Relaxed structures: Fd-3m LaRh2(110) on C2/m AlNbO4(110)

2 cells of LaRh2(110) on 2 of AlNbO4(110), with [001] along [1-12]; the film is strained by +0.1% and −4.8% in the plane and +2.3% along its normal. The learned potential PET-MAD placed the film on the substrate, for up to three pairs of terminations. DFT then relaxed up to 6 Å on each side of the interface, with the rest of the substrate held and the rest of the film rigid, and the same atoms of each slab alone.

The interface (24 Al, 20 La, 24 Nb, 96 O and 40 Rh atoms), relaxed in r2SCAN+rVV10:
204
Lattice="-4.4462 6.1866 0 -8.2298 -6.1866 0 0 0 48" pbc="T T F"
O -10.573 -0.026 6.634
O -4.235 -0.026 6.634
O -8.838 2.087 6.989
O -2.5 2.087 6.989
O -8.675 -1.704 7.106
O -2.337 -1.704 7.106
Al -8.878 0.165 7.278
Al -2.54 0.165 7.278
O -7.07 0.463 7.392
O -0.732 0.463 7.392
Nb -8.951 -3.448 7.556
Nb -7.06 2.739 7.556
O -7.184 -4.009 8.005
O -5.292 2.178 8.005
Nb -11.686 -0.088 8.087
Nb -5.348 -0.088 8.087
O -5.53 -1.879 8.342
O -3.638 4.307 8.342
Al -5.476 -3.663 8.578
Al -3.585 2.523 8.578
O -9.678 0.585 8.875
O -3.34 0.585 8.875
O -9.759 -3.369 9.204
O -7.867 2.817 9.204
O -11.825 0.338 10.136
O -5.487 0.338 10.136
O -5.599 -3.661 10.482
O -3.707 2.526 10.482
Al -9.973 0.57 10.733
Al -3.635 0.57 10.733
O -9.787 -1.235 10.988
O -3.448 -1.235 10.988
Nb -9.929 -3.009 11.123
Nb -8.037 3.178 11.123
O -8.211 0.881 11.265
O -1.873 0.881 11.265
O -8.25 -3.587 11.645
O -6.358 2.6 11.645
Nb -8.409 -5.885 11.814
Nb -6.518 0.302 11.814
O -6.652 -1.481 11.942
O -4.761 4.705 11.942
Al -6.505 -3.295 12.16
Al -4.613 2.892 12.16
O -10.84 0.944 12.38
O -4.502 0.944 12.38
O -4.657 -3.073 12.715
O -2.765 3.113 12.715
O -8.463 -5.494 13.734
O -6.572 0.693 13.734
O -6.726 -3.325 14.069
O -4.834 2.862 14.069
Al -11.061 0.914 14.289
Al -4.723 0.914 14.289
O -10.914 -0.9 14.508
O -4.576 -0.9 14.508
Nb -4.711 -2.683 14.636
Nb -2.819 3.504 14.636
O -9.316 1.206 14.805
O -2.978 1.206 14.805
O -9.362 -3.247 15.215
O -7.47 2.94 15.215
Nb -7.63 0.642 15.384
Nb -1.292 0.642 15.384
O -7.765 -1.141 15.512
O -5.873 5.046 15.512
Al -7.617 -2.955 15.731
Al -5.725 3.232 15.731
O -7.506 -4.903 15.951
O -5.614 1.284 15.951
O -5.769 -2.733 16.285
O -3.877 3.453 16.285
O -7.684 1.033 17.304
O -1.346 1.033 17.304
O -7.838 -2.984 17.639
O -5.947 3.202 17.639
Al -7.727 -4.932 17.859
Al -5.835 1.254 17.859
O -12.026 -0.559 18.078
O -5.688 -0.559 18.078
Nb -5.823 -2.343 18.206
Nb -3.931 3.844 18.206
O -10.429 1.546 18.375
O -4.091 1.546 18.375
O -10.474 -2.907 18.785
O -4.136 -2.907 18.785
Nb -8.742 0.982 18.954
Nb -2.404 0.982 18.954
O -8.877 -0.801 19.082
O -2.539 -0.801 19.082
Al -8.729 -2.615 19.301
Al -6.838 3.572 19.301
O -8.618 -4.563 19.521
O -6.727 1.624 19.521
O -6.881 -2.393 19.855
O -4.989 3.794 19.855
O -8.796 1.373 20.875
O -2.458 1.373 20.875
O -8.951 -2.644 21.209
O -7.059 3.542 21.209
Al -8.84 -4.592 21.429
Al -6.948 1.595 21.429
O -6.8 -0.219 21.648
O -0.462 -0.219 21.648
Nb -6.935 -2.003 21.776
Nb -5.043 4.184 21.776
O -7.1 -4.293 21.982
O -5.214 1.909 21.954
O -3.353 3.626 22.337
O -5.24 -2.573 22.351
Nb -9.848 1.341 22.529
O -3.655 -0.456 22.638
Nb -3.545 1.343 22.6
O -9.992 -0.439 22.652
Al -9.839 -2.268 22.833
Al -3.485 -2.24 22.803
O -7.785 1.97 23.053
O -1.503 1.956 23.106
O -8.012 -2.033 23.42
O -6.073 4.155 23.463
O -9.785 1.737 24.467
O -3.648 1.673 24.489
O -10.113 -2.293 24.699
O -3.716 -2.303 24.709
Al -7.932 1.915 24.86
Al -1.818 1.923 24.966
O -1.567 0.12 25.269
O -7.922 0.185 25.282
Nb -8.146 -1.6 25.357
Nb -6.183 4.518 25.389
O -6.342 2.292 25.636
O -8.297 -3.919 25.694
O -6.402 -2.175 25.77
O -11.094 -0.103 26.02
Nb -6.515 -4.426 26.072
Al -4.663 -1.842 26.138
O -4.516 4.022 26.215
Al -10.923 -1.903 26.299
O -4.818 -0.102 26.592
Nb -4.633 1.785 26.602
O -2.608 2.378 26.638
O -4.766 -3.54 26.902
O -9.171 -1.733 26.95
O -2.87 -1.596 27.019
Rh -6.861 2.597 27.931
Rh -11.23 0.161 28.162
La -9.067 -3.677 28.42
La -5.357 5.036 28.871
La -4.267 -0.718 29.104
Rh -4.635 2.035 29.075
La -9.532 2.112 29.273
Rh -8.899 -0.875 29.467
Rh -6.784 0.563 29.513
Rh -2.896 3.867 29.55
Rh -6.842 2.991 30.565
Rh -6.707 -1.792 30.656
Rh -11.054 0.029 30.737
Rh -2.637 1.362 30.655
La -9.209 -2.544 31.938
Rh -8.687 -5.535 32
Rh -4.514 -2.461 31.964
Rh -2.472 -0.923 31.978
La -8.384 0.636 32.094
La -5.154 0.601 32.061
La -4.289 3.821 32.064
Rh -6.583 -4.003 32.183
Rh -6.637 -1.663 33.425
Rh -10.977 -0.17 33.438
Rh -2.571 1.392 33.422
Rh -6.826 2.937 33.366
La -8.207 -3.983 34.808
Rh -10.873 -2.459 34.808
Rh -8.819 -0.91 34.806
La -4.093 -0.889 34.808
Rh -6.758 0.634 34.808
La -9.43 2.159 34.809
Rh -4.704 2.183 34.806
La -5.315 5.253 34.809
Rh -10.977 -0.118 36.149
Rh -6.862 2.975 36.149
Rh -6.664 -1.702 36.181
Rh -2.549 1.391 36.181
La -9.249 -2.497 37.521
La -5.134 0.597 37.521
Rh -8.656 -5.561 37.626
Rh -6.602 -4.005 37.629
Rh -4.542 -2.468 37.626
Rh -2.487 -0.911 37.629
La -8.408 0.704 37.585
La -4.293 3.797 37.585
Rh -10.948 -0.146 38.863
Rh -6.833 2.948 38.863
Rh -6.662 -1.732 38.994
Rh -2.547 1.361 38.994
Rh -8.807 -0.932 40.206
Rh -6.786 0.624 40.156
Rh -4.692 2.161 40.206
Rh -2.671 3.717 40.156
La -8.385 -3.826 40.478
La -4.27 -0.733 40.478
La -9.348 1.976 40.665
La -5.233 5.069 40.665
Rh -11.095 -0.017 41.406
Rh -6.98 3.076 41.406

The strained slab of Fd-3m LaRh2(110) alone (20 La and 40 Rh atoms), relaxed in r2SCAN+rVV10:
60
Lattice="-4.4462 6.1866 0 -8.2298 -6.1866 0 0 0 26.88" pbc="T T F"
Rh -11.113 -0.029 6.793
Rh -6.997 3.066 6.793
La -9.298 1.937 7.563
La -5.184 5.031 7.562
La -8.313 -3.878 7.861
La -4.199 -0.785 7.861
Rh -8.802 -0.929 8.032
Rh -4.687 2.164 8.032
Rh -10.88 -2.458 8.13
Rh -6.766 0.636 8.13
Rh -6.644 -1.725 9.271
Rh -2.529 1.368 9.271
Rh -10.933 -0.101 9.375
Rh -6.818 2.992 9.375
Rh -8.622 -5.542 10.617
Rh -4.508 -2.449 10.618
Rh -6.561 -3.996 10.65
La -9.237 -2.458 10.722
Rh -2.446 -0.902 10.65
La -5.122 0.635 10.722
La -8.357 0.705 10.691
La -4.242 3.798 10.691
Rh -6.629 -1.691 12.054
Rh -10.927 -0.125 12.062
Rh -2.515 1.402 12.054
Rh -6.812 2.968 12.062
La -8.172 -3.972 13.452
Rh -10.837 -2.448 13.452
Rh -8.783 -0.899 13.45
La -4.057 -0.878 13.452
Rh -6.722 0.645 13.452
La -9.394 2.17 13.453
Rh -4.668 2.194 13.45
La -5.279 5.264 13.453
Rh -6.628 -1.691 14.825
Rh -10.941 -0.107 14.793
Rh -2.514 1.402 14.825
Rh -6.826 2.986 14.793
La -9.213 -2.486 16.165
La -5.098 0.608 16.165
La -8.372 0.715 16.229
La -4.257 3.808 16.229
Rh -8.621 -5.55 16.27
Rh -6.566 -3.994 16.273
Rh -4.506 -2.457 16.27
Rh -2.451 -0.9 16.273
Rh -10.912 -0.135 17.507
Rh -6.797 2.959 17.507
Rh -6.626 -1.721 17.638
Rh -2.511 1.372 17.638
Rh -10.865 -2.458 18.8
Rh -6.75 0.635 18.8
Rh -8.771 -0.921 18.851
Rh -4.657 2.172 18.851
La -8.35 -3.816 19.122
La -4.235 -0.722 19.122
La -9.312 1.987 19.309
La -5.198 5.08 19.309
Rh -11.059 -0.006 20.05
Rh -6.944 3.087 20.05

The interface (24 Al, 20 La, 24 Nb, 96 O and 40 Rh atoms), relaxed in r2SCAN+rVV10:
204
Lattice="-4.4462 6.1866 0 -8.2298 -6.1866 0 0 0 48" pbc="T T F"
O -10.573 -0.026 6.782
O -4.235 -0.026 6.782
O -8.838 2.087 7.137
O -2.5 2.087 7.137
O -8.675 -1.704 7.254
O -2.337 -1.704 7.254
Al -8.878 0.165 7.426
Al -2.54 0.165 7.426
O -7.07 0.463 7.54
O -0.732 0.463 7.54
Nb -8.951 -3.448 7.704
Nb -7.06 2.739 7.704
O -7.184 -4.009 8.153
Nb -11.686 -0.088 8.236
Nb -5.348 -0.088 8.236
O -5.292 2.178 8.153
O -5.53 -1.879 8.491
O -3.638 4.307 8.491
Al -5.476 -3.663 8.726
Al -3.585 2.523 8.726
O -9.678 0.585 9.023
O -3.34 0.585 9.023
O -9.759 -3.369 9.352
O -7.867 2.817 9.352
O -11.825 0.338 10.285
O -5.487 0.338 10.285
O -5.599 -3.661 10.63
O -3.707 2.526 10.63
Al -9.973 0.57 10.881
Al -3.635 0.57 10.881
O -9.787 -1.235 11.136
O -3.448 -1.235 11.136
Nb -9.929 -3.009 11.271
Nb -8.037 3.178 11.271
O -8.211 0.881 11.413
O -1.873 0.881 11.413
O -8.25 -3.587 11.793
O -6.358 2.6 11.793
Nb -8.409 -5.885 11.962
Nb -6.518 0.302 11.962
O -6.652 -1.481 12.09
O -4.761 4.705 12.09
Al -6.505 -3.295 12.309
Al -4.613 2.892 12.309
O -10.84 0.944 12.529
O -4.502 0.944 12.529
O -4.657 -3.073 12.864
O -2.765 3.113 12.864
O -8.463 -5.494 13.883
O -6.572 0.693 13.883
O -6.726 -3.325 14.217
O -4.834 2.862 14.217
Al -11.061 0.914 14.437
Al -4.723 0.914 14.437
O -10.914 -0.9 14.656
O -4.576 -0.9 14.656
Nb -4.711 -2.683 14.784
Nb -2.819 3.504 14.784
O -9.316 1.206 14.953
O -2.978 1.206 14.953
O -9.362 -3.247 15.363
O -7.47 2.94 15.363
Nb -7.63 0.642 15.532
Nb -1.292 0.642 15.532
O -7.765 -1.141 15.66
O -5.873 5.046 15.66
Al -7.617 -2.955 15.879
Al -5.725 3.232 15.879
O -7.506 -4.903 16.099
O -5.614 1.284 16.099
O -5.769 -2.733 16.434
O -3.877 3.453 16.434
O -7.684 1.033 17.453
O -1.346 1.033 17.453
O -7.838 -2.984 17.787
O -5.947 3.202 17.787
Al -7.727 -4.932 18.008
Al -5.835 1.254 18.008
O -12.026 -0.559 18.226
O -5.688 -0.559 18.226
Nb -5.823 -2.343 18.354
Nb -3.931 3.844 18.354
O -10.429 1.546 18.523
O -4.091 1.546 18.523
O -10.474 -2.907 18.933
O -4.136 -2.907 18.933
Nb -8.742 0.982 19.102
Nb -2.404 0.982 19.102
O -8.877 -0.801 19.23
O -2.539 -0.801 19.23
Al -8.729 -2.615 19.449
Al -6.838 3.572 19.449
O -8.618 -4.563 19.669
O -6.727 1.624 19.669
O -6.881 -2.393 20.004
O -4.989 3.794 20.004
O -8.796 1.373 21.023
O -2.458 1.373 21.023
O -8.951 -2.644 21.358
O -7.059 3.542 21.358
Al -8.84 -4.592 21.578
Al -6.948 1.595 21.578
O -6.8 -0.219 21.797
O -0.462 -0.219 21.797
Nb -6.935 -2.003 21.924
Nb -5.043 4.184 21.924
O -7.113 -4.275 22.088
O -5.205 1.89 22.111
O -5.241 -2.554 22.468
O -3.352 3.609 22.479
Nb -9.885 1.328 22.693
Nb -3.51 1.336 22.673
O -9.989 -0.466 22.765
O -3.646 -0.445 22.799
Al -9.837 -2.265 22.955
Al -3.495 -2.264 22.993
O -7.838 1.955 23.24
O -1.48 1.956 23.243
O -7.976 -2.035 23.609
O -6.092 4.15 23.605
O -9.965 1.718 24.561
O -3.543 1.745 24.609
O -10.085 -2.3 24.816
O -3.794 -2.261 24.868
Al -8.146 1.906 25.081
Al -1.753 1.944 25.148
O -1.641 0.156 25.439
Nb -8.104 -1.7 25.514
O -7.924 0.111 25.515
Nb -6.266 4.554 25.559
O -6.409 2.237 25.676
O -8.364 -3.85 25.936
O -6.412 -2.249 26.141
O -11.218 -0.104 26.119
Nb -4.737 1.627 26.188
Al -11.012 -1.852 26.268
O -4.589 3.95 26.319
Nb -6.596 -4.499 26.456
Al -4.628 -2.028 26.497
O -4.941 -0.153 26.722
O -8.991 2.249 26.732
O -2.725 2.509 26.855
O -2.918 -1.742 27.098
O -9.292 -1.562 27.129
La -8.567 0.461 28.449
La -9.343 -3.409 28.716
Rh -6.652 -4.529 28.88
La -4.577 3.409 29.002
Rh -2.551 -1.385 29.122
La -5.089 0.027 29.237
Rh -4.669 -2.952 29.299
Rh -0.48 0.158 29.319
Rh -10.963 -0.635 30.37
Rh -6.816 -2.288 30.463
Rh -6.923 2.457 30.474
Rh -2.672 0.784 30.579
Rh -8.908 -1.457 31.725
Rh -6.876 0.089 31.742
Rh -2.725 3.199 31.707
La -9.478 1.513 31.783
La -8.32 -4.454 31.86
Rh -4.803 1.666 31.863
La -4.187 -1.484 31.953
La -5.354 4.711 31.95
Rh -6.769 -2.223 33.183
Rh -11.041 -0.673 33.166
Rh -2.654 0.911 33.228
Rh -6.95 2.38 33.213
Rh -6.683 -4.54 34.596
La -9.355 -3.014 34.597
Rh -4.629 -2.991 34.594
Rh -2.568 -1.447 34.596
La -8.464 0.123 34.596
La -5.24 0.079 34.597
Rh -0.514 0.102 34.594
La -4.349 3.217 34.596
Rh -6.77 -2.219 35.974
Rh -11.052 -0.671 35.975
Rh -2.655 0.875 35.974
Rh -6.937 2.422 35.975
La -8.336 -4.472 37.41
Rh -8.91 -1.449 37.388
La -4.221 -1.379 37.41
Rh -6.854 0.1 37.408
La -9.49 1.581 37.41
Rh -4.795 1.644 37.388
Rh -2.739 3.193 37.408
La -5.375 4.674 37.41
Rh -6.801 -2.181 38.716
Rh -11.021 -0.713 38.714
Rh -2.686 0.912 38.716
Rh -6.907 2.381 38.714
Rh -6.691 -4.542 39.975
Rh -4.632 -2.999 39.985
Rh -2.576 -1.449 39.975
Rh -0.517 0.094 39.985
La -9.267 -3.151 40.547
La -5.152 -0.058 40.547
La -8.56 0.253 40.546
La -4.445 3.347 40.546
Rh -6.825 -2.171 41.278
Rh -10.999 -0.73 41.273
Rh -2.71 0.923 41.278
Rh -6.884 2.364 41.273

The strained slab of Fd-3m LaRh2(110) alone (20 La and 40 Rh atoms), relaxed in r2SCAN+rVV10:
60
Lattice="-4.4462 6.1866 0 -8.2298 -6.1866 0 0 0 25.6" pbc="T T F"
La -9.468 -3.418 6.705
La -5.355 -0.327 6.703
La -8.934 0.187 6.655
La -4.817 3.277 6.66
Rh -4.868 -3.5 6.883
Rh -0.754 -0.406 6.886
Rh -7.244 -4.615 6.957
Rh -3.13 -1.521 6.957
Rh -6.87 -2.24 8.116
Rh -11.149 -0.782 8.121
Rh -2.756 0.853 8.117
Rh -7.033 2.312 8.121
Rh -8.97 -1.452 9.425
Rh -4.856 1.641 9.426
Rh -6.888 0.057 9.468
Rh -2.773 3.15 9.469
La -8.375 -4.548 9.622
La -4.261 -1.454 9.622
La -9.589 1.562 9.606
La -5.475 4.657 9.607
Rh -6.85 -2.249 10.884
Rh -11.104 -0.725 10.882
Rh -2.735 0.844 10.884
Rh -6.99 2.368 10.882
Rh -6.748 -4.581 12.291
La -9.42 -3.056 12.291
Rh -4.694 -3.033 12.289
Rh -2.633 -1.488 12.291
La -5.305 0.037 12.291
La -8.529 0.082 12.291
Rh -0.579 0.061 12.289
La -4.414 3.175 12.291
Rh -6.835 -2.26 13.669
Rh -11.117 -0.713 13.67
Rh -2.72 0.833 13.669
Rh -7.002 2.38 13.67
La -8.401 -4.514 15.105
Rh -8.976 -1.491 15.083
La -4.286 -1.42 15.105
Rh -6.919 0.058 15.103
La -9.555 1.539 15.104
Rh -4.861 1.603 15.083
Rh -2.804 3.152 15.103
La -5.44 4.632 15.104
Rh -6.866 -2.223 16.411
Rh -11.087 -0.754 16.409
Rh -2.751 0.871 16.411
Rh -6.972 2.339 16.409
Rh -6.756 -4.583 17.67
Rh -4.697 -3.04 17.68
Rh -2.641 -1.49 17.67
Rh -0.582 0.053 17.68
La -9.332 -3.192 18.242
La -5.217 -0.099 18.242
La -8.625 0.212 18.241
La -4.51 3.305 18.241
Rh -6.89 -2.212 18.973
Rh -11.065 -0.771 18.968
Rh -2.776 0.881 18.973
Rh -6.95 2.322 18.968

The interface (24 Al, 20 La, 24 Nb, 96 O and 40 Rh atoms), relaxed in r2SCAN+rVV10:
204
Lattice="-4.4462 6.1866 0 -8.2298 -6.1866 0 0 0 48" pbc="T T F"
O -10.573 -0.026 7.014
O -4.235 -0.026 7.014
O -8.838 2.087 7.369
O -2.5 2.087 7.369
O -8.675 -1.704 7.486
O -2.337 -1.704 7.486
Al -8.878 0.165 7.659
Al -2.54 0.165 7.659
O -7.07 0.463 7.772
O -0.732 0.463 7.772
Nb -8.951 -3.448 7.937
Nb -7.06 2.739 7.937
O -7.184 -4.009 8.385
O -5.292 2.178 8.385
Nb -11.686 -0.088 8.468
Nb -5.348 -0.088 8.468
O -5.53 -1.879 8.723
O -3.638 4.307 8.723
Al -5.476 -3.663 8.958
Al -3.585 2.523 8.958
O -9.678 0.585 9.256
O -3.34 0.585 9.256
O -9.759 -3.369 9.585
O -7.867 2.817 9.585
O -11.825 0.338 10.517
O -5.487 0.338 10.517
O -5.599 -3.661 10.863
O -3.707 2.526 10.863
Al -9.973 0.57 11.113
Al -3.635 0.57 11.113
O -9.787 -1.235 11.368
O -3.448 -1.235 11.368
Nb -9.929 -3.009 11.504
Nb -8.037 3.178 11.504
O -8.211 0.881 11.646
O -1.873 0.881 11.646
O -8.25 -3.587 12.025
O -6.358 2.6 12.025
Nb -8.409 -5.885 12.194
Nb -6.518 0.302 12.194
O -6.652 -1.481 12.322
O -4.761 4.705 12.322
Al -6.505 -3.295 12.541
Al -4.613 2.892 12.541
O -10.84 0.944 12.761
O -4.502 0.944 12.761
O -4.657 -3.073 13.096
O -2.765 3.113 13.096
O -8.463 -5.494 14.115
O -6.572 0.693 14.115
O -6.726 -3.325 14.449
O -4.834 2.862 14.449
Al -11.061 0.914 14.67
Al -4.723 0.914 14.67
O -10.914 -0.9 14.888
O -4.576 -0.9 14.888
Nb -4.711 -2.683 15.016
Nb -2.819 3.504 15.016
O -9.316 1.206 15.185
O -2.978 1.206 15.185
O -9.362 -3.247 15.595
O -7.47 2.94 15.595
Nb -7.63 0.642 15.765
Nb -1.292 0.642 15.765
O -7.765 -1.141 15.892
O -5.873 5.046 15.892
Al -7.617 -2.955 16.111
Al -5.725 3.232 16.111
O -7.506 -4.903 16.331
O -5.614 1.284 16.331
O -5.769 -2.733 16.666
O -3.877 3.453 16.666
O -7.684 1.033 17.685
O -1.346 1.033 17.685
O -7.838 -2.984 18.02
O -5.947 3.202 18.02
Al -7.727 -4.932 18.24
Al -5.835 1.254 18.24
O -12.026 -0.559 18.459
O -5.688 -0.559 18.459
Nb -5.823 -2.343 18.587
Nb -3.931 3.844 18.587
O -10.429 1.546 18.756
O -4.091 1.546 18.756
O -10.474 -2.907 19.166
O -4.136 -2.907 19.166
Nb -8.742 0.982 19.335
Nb -2.404 0.982 19.335
O -8.877 -0.801 19.463
O -2.539 -0.801 19.463
Al -8.729 -2.615 19.681
Al -6.838 3.572 19.681
O -8.618 -4.563 19.902
O -6.727 1.624 19.902
O -6.881 -2.393 20.236
O -4.989 3.794 20.236
O -8.796 1.373 21.255
O -2.458 1.373 21.255
O -8.951 -2.644 21.59
O -7.059 3.542 21.59
Al -8.84 -4.592 21.81
Al -6.948 1.595 21.81
O -6.8 -0.219 22.029
O -0.462 -0.219 22.029
Nb -6.935 -2.003 22.157
Nb -5.043 4.184 22.157
O -7.1 -4.295 22.33
O -5.216 1.904 22.322
O -5.241 -2.57 22.721
O -3.352 3.624 22.705
Nb -9.859 1.337 22.902
O -3.636 -0.462 23.011
O -9.992 -0.445 23.002
Nb -3.55 1.335 22.957
Al -9.825 -2.256 23.2
Al -3.497 -2.259 23.196
O -7.818 1.983 23.475
O -1.508 1.951 23.473
O -7.986 -2.049 23.812
O -6.053 4.138 23.852
O -9.896 1.729 24.817
O -3.678 1.7 24.844
O -10.11 -2.272 25.049
O -3.707 -2.248 25.092
Al -8.034 1.921 25.347
Al -1.775 1.928 25.305
O -7.927 0.147 25.609
O -1.591 0.126 25.634
Nb -6.189 4.526 25.746
Nb -8.154 -1.627 25.786
O -8.255 -3.916 25.971
O -6.338 2.29 26.03
O -6.34 -2.188 26.286
Nb -6.512 -4.398 26.485
O -11.143 -0.088 26.473
Al -10.923 -1.906 26.634
Al -4.581 -1.893 26.612
O -4.528 4.053 26.622
O -4.736 -0.075 26.842
Nb -4.616 1.752 26.861
O -2.652 2.39 26.897
O -8.954 2.414 27.008
O -9.237 -1.712 27.312
O -2.854 -1.631 27.427
Rh -6.757 2.582 28.329
Rh -6.661 -1.89 28.412
Rh -10.98 0.001 28.567
Rh -2.229 1.496 28.713
La -5.251 5.057 29.184
La -4.138 -0.753 29.529
La -9.291 2.07 29.51
La -8.241 -3.888 29.616
Rh -4.618 2.095 29.602
Rh -8.832 -0.876 29.911
Rh -6.671 0.504 29.869
Rh -10.935 -2.407 30.025
Rh -6.79 2.975 31.008
Rh -6.643 -1.859 31.141
Rh -11.032 -0.067 31.187
Rh -2.617 1.315 31.259
Rh -8.656 -5.568 32.516
La -9.263 -2.488 32.528
Rh -4.494 -2.525 32.457
Rh -2.463 -0.959 32.488
La -5.17 0.548 32.508
La -8.368 0.63 32.466
La -4.301 3.767 32.457
Rh -6.571 -4.042 32.636
Rh -6.657 -1.725 33.919
Rh -10.938 -0.178 33.92
Rh -2.542 1.368 33.919
Rh -6.823 2.915 33.92
La -8.185 -4.024 35.3
Rh -10.85 -2.5 35.3
Rh -8.796 -0.951 35.298
La -4.07 -0.93 35.3
Rh -6.735 0.593 35.3
La -9.407 2.119 35.301
Rh -4.681 2.142 35.298
La -5.292 5.212 35.301
Rh -6.637 -1.757 36.677
Rh -10.963 -0.16 36.677
Rh -2.522 1.336 36.677
Rh -6.848 2.934 36.677
La -9.214 -2.558 37.992
La -5.099 0.536 37.992
La -8.365 0.627 37.99
La -4.25 3.72 37.99
Rh -8.619 -5.549 38.138
Rh -6.529 -4.048 38.139
Rh -4.504 -2.455 38.138
Rh -2.414 -0.954 38.139
Rh -6.639 -1.742 39.484
Rh -10.929 -0.167 39.455
Rh -2.524 1.351 39.484
Rh -6.814 2.926 39.455
Rh -10.47 -2.494 40.649
Rh -6.354 0.599 40.649
Rh -8.68 -0.581 40.689
Rh -4.565 2.513 40.689
La -9.028 2.042 40.911
La -4.913 5.135 40.911
La -8.148 -3.609 40.955
La -4.033 -0.515 40.955

The strained slab of Fd-3m LaRh2(110) alone (20 La and 40 Rh atoms), relaxed in r2SCAN+rVV10:
60
Lattice="-4.4462 6.1866 0 -8.2298 -6.1866 0 0 0 25.6" pbc="T T F"
Rh -6.681 -1.651 6.6
Rh -11.085 -0.058 6.6
Rh -2.566 1.443 6.599
Rh -6.968 3.036 6.6
La -8.346 -3.819 7.449
La -4.23 -0.725 7.45
La -9.428 2.103 7.449
La -5.311 5.194 7.44
Rh -8.886 -0.86 7.893
Rh -4.772 2.233 7.893
Rh -10.946 -2.404 7.957
Rh -6.831 0.689 7.957
Rh -6.713 -1.684 9.199
Rh -11.062 -0.031 9.198
Rh -2.598 1.409 9.198
Rh -6.947 3.062 9.198
Rh -8.72 -5.497 10.529
Rh -6.662 -3.95 10.527
La -9.328 -2.437 10.506
Rh -4.605 -2.404 10.529
Rh -2.547 -0.856 10.527
La -8.446 0.722 10.507
La -5.213 0.657 10.506
La -4.332 3.817 10.505
Rh -6.743 -1.628 11.933
Rh -11.025 -0.081 11.934
Rh -2.628 1.465 11.933
Rh -6.91 3.012 11.934
La -8.271 -3.927 13.314
Rh -10.937 -2.403 13.314
Rh -8.883 -0.854 13.312
La -4.156 -0.833 13.314
Rh -6.822 0.69 13.314
La -9.493 2.216 13.315
Rh -4.768 2.239 13.312
La -5.378 5.309 13.315
Rh -6.723 -1.66 14.69
Rh -11.05 -0.062 14.691
Rh -2.608 1.433 14.69
Rh -6.935 3.031 14.691
La -9.301 -2.461 16.006
La -5.186 0.633 16.006
La -8.452 0.724 16.003
La -4.337 3.817 16.003
Rh -8.706 -5.452 16.152
Rh -6.615 -3.95 16.153
Rh -4.591 -2.358 16.152
Rh -2.501 -0.857 16.153
Rh -6.726 -1.645 17.498
Rh -11.015 -0.07 17.469
Rh -2.611 1.449 17.498
Rh -6.901 3.023 17.469
Rh -10.556 -2.397 18.663
Rh -8.767 -0.483 18.702
Rh -6.441 0.696 18.663
Rh -4.652 2.61 18.702
La -9.114 2.139 18.925
La -5 5.232 18.925
La -8.234 -3.512 18.969
La -4.119 -0.418 18.969
